Relaxed point defects in Ba4La2Ti3Nb2O18 (R-3m)

Each is one defect in a periodic cell, named by the atoms that it adds and removes. Nearby atoms may have rearranged, and its site needn't be the most stable one. Unless it was free, the lattice is the bulk crystal's, which may come from another functional.

Ti in place of one O atom (Ba12La6Nb6O53Ti10, charge +3, atomic moments summing to 0.6 μB), loosely relaxed in r2SCAN:
87
Lattice="-8.5016 4.9084 0 0 9.8168 0 -2.8339 -1.6361 -13.8605" pbc="T T T"
Ba -2.844 1.65 -12.792
Ba -8.525 11.45 -12.754
O -5.672 1.694 -12.683
O -9.983 4.114 -12.654
O -7.092 4.055 -12.684
O -4.326 4.09 -12.667
O -8.483 6.58 -12.656
Ba -5.678 6.564 -12.747
O -2.807 6.575 -12.691
O -7.12 9.001 -12.72
O -9.937 8.94 -12.561
O -4.232 9.01 -12.586
Ti -8.465 4.895 -11.638
Ti -2.835 4.961 -11.588
Ti -5.715 9.792 -11.586
La -5.758 3.324 -10.551
O -4.213 5.947 -10.568
O -7.196 10.602 -10.573
O -8.562 3.295 -10.494
O -7.045 5.588 -10.491
O -5.865 8.253 -10.464
O -9.833 5.801 -10.413
O -10.021 10.633 -10.422
O -4.47 0.955 -10.336
O -3.21 3.402 -10.294
La -2.76 7.988 -10.33
La -8.342 8.249 -10.312
Nb -2.828 1.643 -9.475
Nb -5.635 6.478 -9.142
Nb -8.428 11.466 -9.128
O -6.884 2.44 -8.385
O -5.487 4.771 -8.348
O -7.154 7.28 -8.304
O -4.2 7.427 -8.337
O -8.464 9.76 -8.31
O -9.906 12.325 -8.28
O -2.898 0.091 -8.189
O -10.039 7.445 -8.177
Ba -8.444 4.876 -7.884
Ba -2.768 4.989 -7.841
Ba -5.696 9.724 -7.846
Ti -2.786 1.621 -6.893
Ba -5.709 3.305 -6.014
Ba -2.822 8.147 -6.023
Ba -8.451 8.206 -6.027
O -1.398 0.845 -5.69
O -2.916 3.246 -5.735
O -4.219 10.675 -5.734
O -4.191 5.706 -5.564
O -8.544 13.148 -5.56
O -1.448 5.63 -5.483
O -7.135 5.699 -5.541
O -5.654 8.267 -5.509
O -6.994 10.662 -5.543
Nb -5.653 6.545 -4.728
Nb -8.485 11.458 -4.716
Nb -2.835 1.648 -4.462
La -8.399 4.849 -3.586
La -2.857 5.013 -3.574
La -5.729 9.785 -3.552
O -4.389 2.397 -3.396
O -1.408 2.605 -3.411
O -5.666 4.886 -3.378
O -4.222 7.335 -3.351
O -7.104 7.367 -3.352
O -2.821 9.745 -3.404
O -7.154 12.417 -3.358
O -1.473 7.315 -3.345
O -8.33 9.823 -3.338
Ti -5.694 3.294 -2.283
Ti -2.828 8.148 -2.298
Ti -8.464 8.206 -2.314
O -4.223 4.095 -1.205
O -1.448 4.148 -1.186
O -7.14 4.163 -1.172
O -8.551 6.533 -1.158
O -2.859 6.513 -1.164
O -4.328 9.047 -1.202
O -5.738 11.424 -1.164
Ba -2.849 1.647 -1.104
Ba -5.672 6.541 -1.132
O -7.069 9.001 -1.121
O -1.411 9.031 -1.146
Ba -8.505 11.471 -1.116
Ti -2.812 4.887 -0.067
Ti -0.01 0.03 -0.036
Ti -5.663 9.806 -0.03

Ti in place of one O atom (Ba12La6Nb6O53Ti10, charge +5, atomic moments summing to 0.9 μB), loosely relaxed in r2SCAN:
87
Lattice="-8.5016 4.9084 0 0 9.8168 0 -2.8339 -1.6361 -13.8605" pbc="T T T"
Ba -2.841 1.648 -12.861
Ba -5.66 6.552 -12.758
Ba -8.526 11.44 -12.751
O -5.654 1.688 -12.684
O -7.097 4.032 -12.71
O -10.005 4.11 -12.655
O -4.332 4.081 -12.657
O -8.468 6.567 -12.687
O -2.808 6.562 -12.684
O -7.135 8.998 -12.69
O -9.943 8.914 -12.555
O -4.24 8.996 -12.604
Ti -8.417 4.868 -11.671
Ti -2.833 4.95 -11.621
Ti -5.7 9.788 -11.593
La -5.785 3.315 -10.572
O -4.21 5.93 -10.557
O -7.15 10.638 -10.566
O -8.572 3.313 -10.508
O -7.033 5.557 -10.518
O -9.811 5.883 -10.494
O -5.849 8.253 -10.478
O -4.4 0.903 -10.353
La -2.777 7.926 -10.402
La -8.301 8.317 -10.402
O -10.007 10.618 -10.443
O -3.228 3.376 -10.294
Nb -2.767 1.636 -9.604
Nb -5.638 6.479 -9.144
Nb -8.442 11.472 -9.132
O -6.885 2.434 -8.379
O -7.205 7.262 -8.369
O -4.228 7.46 -8.352
O -5.487 4.777 -8.344
O -8.486 9.758 -8.336
O -9.912 12.371 -8.31
O -3.008 0.299 -8.16
O -1.799 2.572 -8.152
Ba -8.369 4.836 -7.878
Ba -2.775 5.045 -7.83
Ba -5.721 9.715 -7.839
Ti -2.671 1.58 -6.742
Ba -5.703 3.305 -5.958
Ba -2.833 8.124 -6.013
Ba -8.429 8.235 -6.025
O -1.385 0.867 -5.667
O -2.911 3.199 -5.709
O -4.158 10.682 -5.743
O -8.565 13.162 -5.553
O -1.426 5.628 -5.489
O -7.129 5.694 -5.543
O -4.183 5.704 -5.546
O -5.665 8.265 -5.513
O -6.97 10.682 -5.527
Nb -5.655 6.546 -4.728
Nb -8.473 11.474 -4.722
Nb -2.872 1.664 -4.287
La -2.841 5.072 -3.554
La -8.366 4.854 -3.545
La -5.741 9.749 -3.528
O -4.441 2.353 -3.38
O -1.437 2.624 -3.389
O -5.66 4.876 -3.369
O -7.135 7.339 -3.357
O -1.503 7.271 -3.355
O -2.807 9.74 -3.41
O -4.239 7.365 -3.347
O -8.329 9.807 -3.347
O -7.183 12.439 -3.336
Ti -2.808 8.123 -2.267
Ti -8.437 8.227 -2.309
Ti -5.726 3.306 -2.238
O -4.212 4.078 -1.206
O -1.443 4.148 -1.189
O -7.126 4.163 -1.154
O -8.556 6.509 -1.172
O -2.867 6.51 -1.165
O -1.404 9.013 -1.17
O -4.316 9.06 -1.197
Ba -5.662 6.546 -1.136
O -7.06 8.992 -1.147
O -5.745 11.423 -1.145
Ba -8.505 11.47 -1.105
Ba -2.85 1.63 -1.044
Ti -2.802 4.871 -0.079
Ti -8.501 4.957 -0.027
Ti -5.643 9.793 -0.037

Ti in place of one Ba atom (Ba11La6Nb6O54Ti10, charge +2), loosely relaxed in r2SCAN:
87
Lattice="-8.5016 4.9084 0 0 9.8168 0 -2.8339 -1.6361 -13.8605" pbc="T T T"
O -5.647 1.652 -12.814
O -8.483 6.579 -12.828
O -2.777 6.576 -12.828
Ba -2.814 1.632 -12.736
Ba -8.515 11.456 -12.729
O -9.908 4.109 -12.588
O -4.22 8.939 -12.616
O -9.945 8.981 -12.551
O -7.13 8.983 -12.638
O -6.951 4.091 -12.542
O -4.415 4.116 -12.541
Ti -5.686 5.526 -12.457
Ti -5.662 9.685 -11.603
Ti -8.594 4.9 -11.522
Ti -2.757 4.899 -11.523
O -4.422 6.03 -10.953
O -6.925 5.958 -10.907
O -4.257 0.912 -10.552
O -7.078 10.796 -10.567
O -9.748 5.982 -10.516
O -10.104 10.842 -10.472
La -8.379 8.111 -10.38
La -2.9 8.109 -10.369
O -8.486 3.471 -10.343
O -2.987 3.47 -10.349
O -5.748 8.405 -10.312
La -5.652 2.947 -10.237
Nb -5.661 6.461 -9.267
Nb -2.822 1.619 -9.099
Nb -8.498 11.431 -9.094
O -5.622 4.737 -8.543
O -2.783 -0.134 -8.415
O -7.166 7.184 -8.396
O -4.156 7.24 -8.441
O -8.473 9.678 -8.415
O -4.298 2.34 -8.193
O -7.042 2.404 -8.214
O -9.904 7.373 -8.237
O -9.915 12.239 -8.183
Ba -8.517 4.842 -7.75
Ba -2.811 4.855 -7.788
Ba -5.658 9.732 -7.788
Ba -8.477 8.14 -6.06
Ba -5.674 3.229 -6.027
Ba -2.84 8.153 -6.047
O -1.33 0.867 -5.553
O -7.082 5.659 -5.591
O -4.179 5.752 -5.614
O -7.043 10.686 -5.595
O -2.912 3.306 -5.528
O -1.452 5.623 -5.541
O -4.274 10.548 -5.538
O -5.685 8.238 -5.432
O -8.656 13.154 -5.363
Nb -2.833 1.605 -4.713
Nb -5.649 6.478 -4.703
Nb -8.519 11.383 -4.681
La -2.869 4.855 -3.623
La -8.463 4.91 -3.522
La -5.7 9.815 -3.536
O -5.59 4.817 -3.431
O -8.322 9.74 -3.407
O -2.705 9.658 -3.424
O -4.329 2.321 -3.317
O -1.464 2.539 -3.316
O -7.169 7.215 -3.33
O -7.121 12.305 -3.31
O -1.581 7.031 -3.167
O -4.205 7.24 -3.226
Ti -5.711 3.214 -2.303
Ti -8.466 8.127 -2.309
Ti -2.825 8.169 -2.283
O -1.267 9.111 -1.315
O -4.36 9.18 -1.337
O -7.09 4.23 -1.203
O -4.178 4.247 -1.215
O -1.463 4.297 -1.203
O -7.047 9.071 -1.186
Ba -2.829 1.574 -1.136
Ba -5.687 6.542 -1.1
O -8.539 6.648 -1.078
Ba -8.479 11.443 -1.087
O -5.698 11.558 -1.065
O -2.863 7.044 -0.495
Ti -2.831 4.736 -0.06
Ti -5.586 9.731 -0.043
Ti -0.061 9.729 -0.035

Ti in place of one La atom (Ba12La5Nb6O54Ti10, charge +1), loosely relaxed in r2SCAN:
87
Lattice="-8.5016 4.9084 0 0 9.8168 0 -2.8339 -1.6361 -13.8605" pbc="T T T"
Ti -11.334 13.024 -13.857
O -2.811 6.543 -12.857
Ba -2.843 1.643 -12.768
O -5.71 1.737 -12.765
O -8.411 6.644 -12.765
O -9.89 4.128 -12.721
O -7.049 4.096 -12.654
Ba -5.63 6.566 -12.748
O -7.111 9.025 -12.678
O -4.287 9.021 -12.696
Ba -8.547 11.471 -12.748
O -4.283 4.163 -12.481
O -9.896 9.054 -12.431
Ti -8.581 4.842 -11.582
Ti -5.607 9.744 -11.582
Ti -2.836 4.95 -11.54
O -4.454 1.12 -10.604
O -9.74 6.049 -10.649
O -7.189 10.769 -10.567
La -5.77 3.152 -10.48
O -6.997 5.825 -10.536
O -4.065 6.265 -10.461
O -8.377 3.469 -10.353
La -8.401 8.04 -10.443
O -10.131 11.121 -10.417
O -2.91 3.48 -10.253
O -5.86 8.378 -10.345
Ti -2.828 7.567 -9.465
Nb -2.848 1.595 -9.28
Nb -5.715 6.435 -9.18
Nb -8.446 11.357 -9.18
O -2.817 -0.398 -9.066
O -5.542 4.715 -8.457
O -8.574 9.643 -8.44
O -7.087 2.388 -8.219
O -9.921 7.137 -8.241
O -7.051 7.255 -8.174
O -4.136 7.286 -8.167
O -10.016 12.199 -8.159
O -4.19 2.16 -8.122
Ba -8.532 4.805 -7.818
Ba -5.641 9.703 -7.83
Ba -2.824 4.675 -7.721
Ba -5.681 3.178 -6.033
Ba -8.5 8.083 -6.044
Ba -2.834 8.074 -5.875
O -1.351 0.8 -5.593
O -4.178 5.706 -5.568
O -5.744 8.161 -5.552
O -7.006 10.613 -5.615
O -2.94 3.259 -5.522
O -7.121 5.567 -5.531
O -1.442 5.551 -5.494
O -4.266 10.447 -5.51
O -8.592 13.072 -5.544
Nb -2.832 1.542 -4.714
Nb -5.682 6.45 -4.721
Nb -8.481 11.355 -4.729
La -2.897 4.758 -3.554
La -5.723 9.667 -3.573
La -8.535 4.762 -3.53
O -1.445 2.641 -3.391
O -7.118 7.342 -3.354
O -1.464 7.305 -3.357
O -4.256 7.519 -3.396
O -7.116 12.42 -3.399
O -4.316 2.392 -3.347
O -5.499 4.906 -3.345
O -8.269 9.826 -3.339
O -2.615 9.814 -3.348
Ti -5.688 3.212 -2.317
Ti -8.508 8.134 -2.299
Ti -2.807 8.125 -2.306
O -4.2 4.142 -1.186
O -7.138 4.214 -1.234
O -1.451 4.223 -1.175
O -8.55 6.604 -1.165
O -1.361 9.041 -1.182
O -4.292 9.129 -1.231
Ba -2.828 1.637 -1.133
Ba -5.672 6.543 -1.131
O -2.868 6.613 -1.126
O -7.041 9.05 -1.115
Ba -8.504 11.426 -1.122
O -5.737 11.521 -1.119
Ti -2.903 4.869 -0.033
Ti -5.601 9.77 -0.044

Ti in place of one Nb atom (Ba12La6Nb5O54Ti10, charge -1), loosely relaxed in r2SCAN:
87
Lattice="-8.5016 4.9084 0 0 9.8168 0 -2.8339 -1.6361 -13.8605" pbc="T T T"
Ti -11.322 3.274 -13.834
Ti -5.671 3.256 -13.833
Ti -8.511 8.189 -13.834
Ba -2.834 1.633 -12.719
O -5.667 1.667 -12.714
O -9.94 4.072 -12.721
O -7.053 4.066 -12.705
O -4.286 4.079 -12.698
Ba -5.668 6.542 -12.736
O -8.486 6.583 -12.688
O -2.825 6.578 -12.713
O -9.885 8.983 -12.705
O -7.112 8.985 -12.721
O -4.217 8.967 -12.683
Ba -8.504 11.451 -12.741
Ti -8.49 4.918 -11.534
Ti -2.855 4.913 -11.536
Ti -5.67 9.794 -11.535
O -4.277 0.774 -10.479
O -8.498 3.291 -10.499
O -2.878 3.306 -10.487
O -9.881 5.725 -10.49
O -7.09 5.684 -10.501
O -4.225 5.745 -10.515
O -5.717 8.197 -10.509
O -9.956 10.642 -10.493
O -7.084 10.6 -10.505
La -5.676 3.383 -10.243
La -8.398 8.137 -10.242
La -2.921 8.109 -10.244
Nb -2.84 1.633 -9.136
Ti -5.67 6.542 -9.144
Nb -8.507 11.449 -9.141
O -5.657 4.896 -8.351
O -4.241 7.375 -8.367
O -2.825 -0.056 -8.291
O -7.035 2.49 -8.321
O -4.297 2.471 -8.281
O -9.871 7.395 -8.312
O -7.094 7.357 -8.345
O -8.491 9.758 -8.299
O -9.968 12.29 -8.289
Ba -8.455 4.938 -7.826
Ba -2.883 4.93 -7.832
Ba -5.664 9.758 -7.829
Ba -5.671 3.28 -6.046
Ba -8.49 8.176 -6.045
Ba -2.836 8.174 -6.04
O -1.374 0.784 -5.575
O -2.831 3.329 -5.564
O -4.206 5.689 -5.559
O -7.041 10.599 -5.578
O -8.498 13.147 -5.563
O -7.148 5.699 -5.521
O -1.478 5.696 -5.537
O -5.664 8.241 -5.546
O -4.313 10.609 -5.538
Nb -2.828 1.636 -4.725
Nb -5.66 6.545 -4.718
Nb -8.495 11.452 -4.729
La -8.507 4.9 -3.539
La -2.826 4.903 -3.534
La -5.669 9.821 -3.534
O -4.256 2.481 -3.371
O -1.382 2.462 -3.384
O -5.665 4.883 -3.37
O -7.089 7.388 -3.36
O -4.212 7.358 -3.382
O -1.417 7.395 -3.372
O -8.493 9.793 -3.373
O -2.827 9.793 -3.379
O -7.044 12.267 -3.386
Ti -5.663 3.273 -2.296
Ti -8.495 8.178 -2.293
Ti -2.828 8.179 -2.287
O -7.124 4.105 -1.205
O -4.222 4.107 -1.187
O -1.449 4.109 -1.194
O -8.507 6.512 -1.187
O -2.831 6.511 -1.194
O -7.06 9.014 -1.176
O -4.287 9.012 -1.202
O -1.394 9.019 -1.183
O -5.668 11.415 -1.195
Ba -2.83 1.631 -1.126
Ba -5.662 6.547 -1.121
Ba -8.504 11.454 -1.125

Nb in place of one O atom (Ba12La6Nb7O53Ti9, charge +1), loosely relaxed in r2SCAN:
87
Lattice="-8.5016 4.9084 0 0 9.8168 0 -2.8339 -1.6361 -13.8605" pbc="T T T"
Ti -8.508 8.179 -13.803
Ti -11.277 13.048 -13.806
Ti -5.66 3.222 -13.623
Ba -2.808 1.57 -12.681
O -9.937 3.969 -12.674
O -4.209 4.006 -12.705
O -7.076 4.124 -12.681
Ba -5.649 6.505 -12.717
O -2.836 6.502 -12.672
O -9.856 8.948 -12.677
Ba -8.494 11.408 -12.695
O -8.556 6.504 -12.639
O -7.134 8.896 -12.648
O -4.181 8.916 -12.647
O -5.632 1.604 -12.544
Ti -8.477 4.923 -11.536
Ti -2.827 4.891 -11.538
Ti -5.65 9.793 -11.47
O -8.342 3.211 -10.52
O -2.809 3.212 -10.528
O -9.985 5.49 -10.452
O -4.281 5.555 -10.479
O -5.717 8.096 -10.53
O -9.951 10.567 -10.456
O -4.258 0.637 -10.39
O -7.161 5.712 -10.423
O -7.08 10.476 -10.432
La -8.438 8.276 -10.295
La -2.81 8.276 -10.315
La -5.69 3.364 -10.207
Nb -2.812 1.653 -9.119
Nb -5.675 6.595 -9.11
Nb -8.488 11.5 -9.118
O -9.803 7.387 -8.366
O -4.158 7.441 -8.396
O -9.949 12.408 -8.367
O -4.295 2.524 -8.329
O -5.711 4.872 -8.305
O -8.499 9.789 -8.304
O -2.837 0.029 -8.175
O -7.016 2.466 -8.244
O -7.089 7.448 -8.24
Ba -2.813 4.96 -8.005
Ba -8.497 4.963 -7.801
Ba -5.665 9.893 -7.767
Ba -5.634 3.357 -6.064
Ba -8.522 8.257 -6.088
Ba -2.824 8.348 -6.116
O -4.404 5.801 -5.891
O -1.318 5.982 -5.9
O -2.727 3.38 -5.689
O -7.264 5.85 -5.56
O -5.527 8.312 -5.631
O -8.271 13.199 -5.53
O -1.432 0.765 -5.441
O -7.109 10.39 -5.4
O -4.367 10.833 -5.401
Nb -5.752 6.66 -4.8
Nb -2.812 1.805 -4.65
Nb -8.431 11.537 -4.707
La -2.83 5.429 -4.294
La -8.508 4.978 -3.541
O -1.383 7.541 -3.486
O -7.075 7.611 -3.496
La -5.592 9.835 -3.524
O -5.867 4.857 -3.435
O -4.216 7.279 -3.442
O -6.896 12.04 -3.351
O -3.053 9.772 -3.328
O -1.402 2.272 -3.181
O -4.019 2.714 -3.198
O -9.092 9.738 -3.214
Ti -5.658 3.329 -2.295
Ti -2.832 8.216 -2.336
Nb -2.449 4.085 -2.169
Ti -8.401 8.112 -2.207
O -2.674 6.12 -1.323
O -7.113 3.995 -1.174
O -8.402 6.411 -1.167
O -1.429 8.935 -1.176
O -5.589 11.253 -1.191
Ba -5.595 6.487 -1.141
O -4.269 8.804 -1.124
O -7.153 8.992 -1.121
Ba -8.471 11.457 -1.123
O -4.305 4.012 -1.019
Ba -2.849 11.212 -0.945

Nb in place of one O atom (Ba12La6Nb7O53Ti9, charge +3), loosely relaxed in r2SCAN:
87
Lattice="-8.5016 4.9084 0 0 9.8168 0 -2.8339 -1.6361 -13.8605" pbc="T T T"
Ba -2.863 1.652 -12.811
Ba -5.686 6.558 -12.756
Ba -8.54 11.463 -12.755
O -5.693 1.693 -12.687
O -9.985 4.113 -12.654
O -7.096 4.064 -12.688
O -4.332 4.099 -12.662
O -2.81 6.579 -12.714
O -7.122 8.999 -12.74
O -8.501 6.593 -12.646
O -9.937 8.952 -12.576
O -4.244 9.012 -12.6
Ti -8.509 4.917 -11.615
Ti -2.844 4.998 -11.622
Ti -5.754 9.775 -11.609
La -5.82 3.354 -10.554
O -4.215 5.961 -10.578
O -7.222 10.567 -10.587
O -8.532 3.289 -10.498
O -7.048 5.62 -10.499
O -5.859 8.246 -10.468
O -9.831 5.765 -10.388
O -10.032 10.664 -10.444
O -4.519 0.945 -10.343
O -3.203 3.44 -10.326
La -2.742 8.016 -10.295
La -8.343 8.228 -10.281
Nb -2.92 1.694 -9.562
Nb -5.626 6.49 -9.147
Nb -8.435 11.452 -9.144
O -6.892 2.429 -8.394
O -5.502 4.779 -8.374
O -7.129 7.292 -8.297
O -4.202 7.428 -8.335
O -8.459 9.758 -8.305
O -9.892 12.325 -8.281
O -2.847 0.018 -8.221
O -9.97 7.444 -8.224
Ba -8.381 4.856 -7.901
Ba -2.771 5.008 -7.847
Ba -5.697 9.731 -7.849
Nb -2.722 1.594 -6.973
Ba -5.69 3.29 -6.024
Ba -2.812 8.091 -6.007
Ba -8.396 8.233 -6.003
O -2.898 3.264 -5.708
O -4.226 10.63 -5.718
O -1.329 0.82 -5.576
O -7.109 5.687 -5.552
O -4.187 5.707 -5.552
O -8.53 13.129 -5.58
O -1.437 5.626 -5.463
O -5.648 8.259 -5.497
O -6.982 10.654 -5.543
Nb -5.653 6.538 -4.717
Nb -8.464 11.457 -4.716
Nb -2.823 1.638 -4.445
La -8.377 4.835 -3.578
La -2.85 5.003 -3.549
La -5.701 9.789 -3.542
O -4.39 2.404 -3.41
O -1.439 2.647 -3.383
O -5.663 4.89 -3.365
O -1.472 7.328 -3.357
O -2.855 9.755 -3.376
O -7.156 12.417 -3.356
O -7.132 7.347 -3.348
O -4.228 7.34 -3.343
O -8.325 9.825 -3.324
Ti -5.7 3.291 -2.27
Ti -2.832 8.145 -2.287
Ti -8.467 8.215 -2.304
O -4.224 4.094 -1.207
O -7.135 4.166 -1.175
O -1.455 4.153 -1.17
O -8.557 6.53 -1.157
O -2.866 6.517 -1.168
O -4.335 9.034 -1.188
O -5.737 11.426 -1.166
Ba -2.855 1.639 -1.104
Ba -5.678 6.548 -1.115
O -7.074 8.997 -1.116
O -1.411 9.033 -1.147
Ba -8.517 11.473 -1.11
Ti -0.028 0.043 -0.029
Ti -2.826 4.902 -0.043
Ti -5.678 9.807 -0.028

Nb in place of one O atom (Ba12La6Nb7O53Ti9, charge +5), relaxed in r2SCAN:
87
Lattice="-8.5016 4.9084 0 0 9.8168 0 -2.8339 -1.6361 -13.8605" pbc="T T T"
Ti -8.48 8.181 -13.852
Ti -2.858 -1.575 -13.812
Ba -2.837 1.656 -12.817
O -5.671 1.697 -12.706
O -7.104 4.04 -12.698
O -10 4.118 -12.677
O -4.339 4.089 -12.689
O -8.467 6.578 -12.694
Ba -5.668 6.556 -12.742
O -2.808 6.579 -12.718
O -7.132 8.996 -12.72
Ba -8.536 11.453 -12.746
O -9.948 8.934 -12.575
O -4.239 9.003 -12.61
Ti -8.444 4.898 -11.62
Ti -2.825 4.976 -11.589
Ti -5.743 9.772 -11.553
O -4.194 5.972 -10.575
O -7.181 10.622 -10.593
O -8.583 3.308 -10.496
La -5.777 3.31 -10.55
O -7.006 5.574 -10.516
O -5.853 8.255 -10.461
O -4.488 0.946 -10.361
O -9.751 5.867 -10.439
O -10.012 10.627 -10.441
O -3.251 3.427 -10.319
La -2.754 7.996 -10.276
La -8.352 8.215 -10.276
Nb -2.84 1.662 -9.606
Nb -5.612 6.452 -9.137
Nb -8.418 11.458 -9.13
O -6.87 2.423 -8.385
O -5.459 4.749 -8.355
O -2.837 0.046 -8.29
O -7.133 7.261 -8.313
O -4.2 7.423 -8.327
O -10.002 7.482 -8.263
O -8.439 9.755 -8.318
O -9.884 12.309 -8.269
Ba -8.389 4.845 -7.902
Ba -5.732 9.673 -7.852
Ba -2.744 5.054 -7.838
Nb -2.781 1.633 -6.986
Ba -2.809 8.121 -5.992
Ba -8.414 8.221 -5.997
Ba -5.77 3.332 -5.95
O -1.399 0.879 -5.834
O -2.965 3.197 -5.782
O -4.201 10.712 -5.813
O -1.445 5.601 -5.461
O -7.143 5.7 -5.508
O -4.192 5.702 -5.547
O -5.66 8.273 -5.494
O -6.982 10.677 -5.525
O -8.577 13.152 -5.524
Nb -5.649 6.55 -4.719
Nb -8.487 11.451 -4.71
Nb -2.882 1.664 -4.318
O -1.452 2.59 -3.471
La -8.369 4.835 -3.507
La -2.865 5.105 -3.485
La -5.794 9.736 -3.472
O -2.747 9.772 -3.497
O -4.385 2.334 -3.398
O -5.638 4.87 -3.367
O -7.135 7.35 -3.336
O -1.509 7.278 -3.336
O -4.242 7.38 -3.345
O -8.33 9.802 -3.329
O -7.156 12.421 -3.347
Ti -8.435 8.215 -2.266
Ti -5.748 3.329 -2.204
Ti -2.818 8.123 -2.227
O -4.226 4.08 -1.219
O -1.473 4.144 -1.214
O -7.132 4.17 -1.185
O -8.579 6.53 -1.174
O -2.885 6.536 -1.172
O -1.428 9.035 -1.186
O -4.326 9.089 -1.234
O -5.744 11.429 -1.154
Ba -5.669 6.547 -1.114
O -7.078 8.986 -1.143
Ba -8.51 11.472 -1.102
Ba -2.852 1.646 -1.026
Ti -2.806 4.869 -0.014

Nb in place of one O atom (Ba12La6Nb7O53Ti9, charge +7), loosely relaxed in r2SCAN:
87
Lattice="-8.5016 4.9084 0 0 9.8168 0 -2.8339 -1.6361 -13.8605" pbc="T T T"
Ti -2.849 -1.552 -13.841
Ba -2.845 1.668 -12.898
Ba -5.663 6.552 -12.751
O -5.666 1.707 -12.686
O -7.093 4.048 -12.722
O -10.005 4.114 -12.683
O -4.327 4.089 -12.673
O -8.471 6.586 -12.705
O -2.821 6.583 -12.696
O -7.131 8.991 -12.684
Ba -8.533 11.451 -12.74
O -9.938 8.934 -12.582
O -4.237 9.016 -12.611
Ti -8.409 4.872 -11.675
Ti -2.836 4.981 -11.641
Ti -5.728 9.775 -11.57
La -5.799 3.333 -10.576
O -9.848 5.881 -10.569
O -4.217 5.924 -10.564
O -7.169 10.609 -10.579
O -8.556 3.327 -10.512
O -7.057 5.594 -10.526
O -5.812 8.261 -10.468
O -10.014 10.643 -10.457
O -4.453 0.957 -10.354
La -2.77 7.926 -10.366
La -8.296 8.283 -10.392
O -3.202 3.401 -10.332
Nb -2.804 1.657 -9.722
Nb -5.621 6.481 -9.137
Nb -8.443 11.445 -9.136
O -6.877 2.407 -8.394
O -5.483 4.761 -8.361
O -7.192 7.26 -8.363
O -2.987 0.228 -8.269
O -4.211 7.442 -8.327
O -8.492 9.74 -8.331
O -9.896 12.362 -8.306
O -1.773 2.568 -8.238
Ba -8.275 4.776 -7.919
Ba -2.766 5.055 -7.827
Ba -5.742 9.685 -7.844
Nb -2.583 1.479 -6.827
Ba -2.82 8.03 -5.952
Ba -8.366 8.266 -5.984
Ba -5.724 3.308 -5.946
O -2.882 3.099 -5.769
O -4.091 10.667 -5.779
O -1.332 0.833 -5.645
O -8.553 13.144 -5.562
O -4.173 5.649 -5.506
O -1.418 5.604 -5.465
O -7.129 5.691 -5.545
O -5.639 8.245 -5.503
O -6.94 10.67 -5.487
Nb -5.649 6.517 -4.723
Nb -8.464 11.469 -4.714
Nb -2.934 1.706 -4.167
La -8.35 4.828 -3.498
La -2.826 5.138 -3.454
La -5.775 9.674 -3.458
O -4.466 2.388 -3.412
O -1.498 2.64 -3.405
O -1.519 7.313 -3.362
O -7.161 7.364 -3.376
O -2.82 9.802 -3.431
O -5.705 4.892 -3.338
O -4.251 7.391 -3.34
O -8.357 9.808 -3.329
O -7.187 12.448 -3.323
Ti -8.43 8.235 -2.291
Ti -5.781 3.338 -2.179
Ti -2.813 8.129 -2.215
O -4.208 4.087 -1.221
O -1.46 4.15 -1.201
O -8.572 6.518 -1.193
O -2.867 6.528 -1.182
O -7.061 8.994 -1.17
O -1.425 9.034 -1.186
O -4.317 9.085 -1.207
O -7.134 4.163 -1.143
Ba -5.669 6.554 -1.129
O -5.729 11.44 -1.149
Ba -8.508 11.478 -1.108
Ba -2.858 1.641 -0.972
Ti -2.808 4.857 -0.047
Ti -5.652 9.807 -0.007

Nb in place of one O atom (Ba12La6Nb7O53Ti9, charge -1), relaxed in r2SCAN:
87
Lattice="-8.5016 4.9084 0 0 9.8168 0 -2.8339 -1.6361 -13.8605" pbc="T T T"
Ti -11.307 13.067 -13.856
Ti -8.469 8.15 -13.843
Ti -5.613 3.247 -13.623
Ba -2.786 1.611 -12.668
O -7.185 4.074 -12.725
Ba -5.641 6.527 -12.719
O -9.902 8.918 -12.677
O -7.127 9.052 -12.678
Ba -8.464 11.43 -12.714
O -5.541 1.634 -12.575
O -4.273 4.141 -12.56
O -9.989 4.15 -12.613
O -8.417 6.603 -12.614
O -2.708 6.57 -12.638
O -4.252 8.891 -12.636
Ti -8.483 4.879 -11.561
Ti -2.807 4.907 -11.53
Ti -5.645 9.774 -11.523
O -8.674 3.271 -10.472
O -6.951 5.493 -10.477
O -5.962 8.163 -10.486
O -9.756 10.379 -10.465
O -4.117 0.515 -10.426
O -2.999 3.289 -10.436
O -9.767 5.899 -10.439
O -4.034 5.94 -10.446
O -6.903 10.804 -10.435
La -8.517 8.134 -10.318
La -2.8 8.174 -10.331
La -5.672 3.245 -10.228
Nb -2.807 1.6 -9.102
Nb -5.679 6.545 -9.125
Nb -8.492 11.417 -9.12
O -4.279 7.552 -8.357
O -4.37 2.336 -8.319
O -7.099 2.57 -8.279
O -5.525 4.827 -8.339
O -7.183 7.246 -8.251
O -9.914 7.474 -8.278
O -8.348 9.749 -8.26
O -10.026 12.165 -8.318
O -2.654 -0.053 -8.224
Ba -2.839 4.891 -7.97
Ba -8.498 4.885 -7.815
Ba -5.673 9.804 -7.814
Ba -5.74 3.206 -6.08
Ba -2.835 8.193 -6.08
Ba -8.568 8.192 -6.044
O -4.411 5.845 -5.912
O -2.881 3.204 -5.757
O -1.436 5.688 -5.672
O -7.179 5.622 -5.618
O -5.77 8.299 -5.624
O -4.236 10.518 -5.572
O -8.484 13.065 -5.608
O -1.311 0.784 -5.411
O -7.016 10.615 -5.408
Nb -5.837 6.631 -4.791
Nb -2.832 1.61 -4.668
Nb -8.555 11.422 -4.647
La -3.239 4.978 -4.254
La -8.446 4.766 -3.557
O -4.449 2.395 -3.525
O -7.236 7.335 -3.509
O -4.278 7.401 -3.461
O -1.432 7.593 -3.469
La -5.575 9.865 -3.548
O -5.662 4.911 -3.434
O -2.939 9.851 -3.287
O -7.174 12.435 -3.313
O -1.628 2.669 -3.227
O -8.574 9.891 -3.185
Ti -5.614 3.293 -2.31
Ti -2.849 8.117 -2.319
Ti -8.419 8.126 -2.182
Nb -2.103 4.555 -2.105
O -4.094 4.007 -1.18
O -2.7 6.495 -1.167
O -1.305 9.006 -1.155
O -5.64 11.359 -1.228
Ba -2.824 1.529 -1.056
O -6.997 4.147 -1.1
O -8.473 6.498 -1.123
Ba -5.612 6.51 -1.146
O -6.99 8.944 -1.128
O -4.239 8.93 -1.114
Ba -8.387 11.521 -1.043
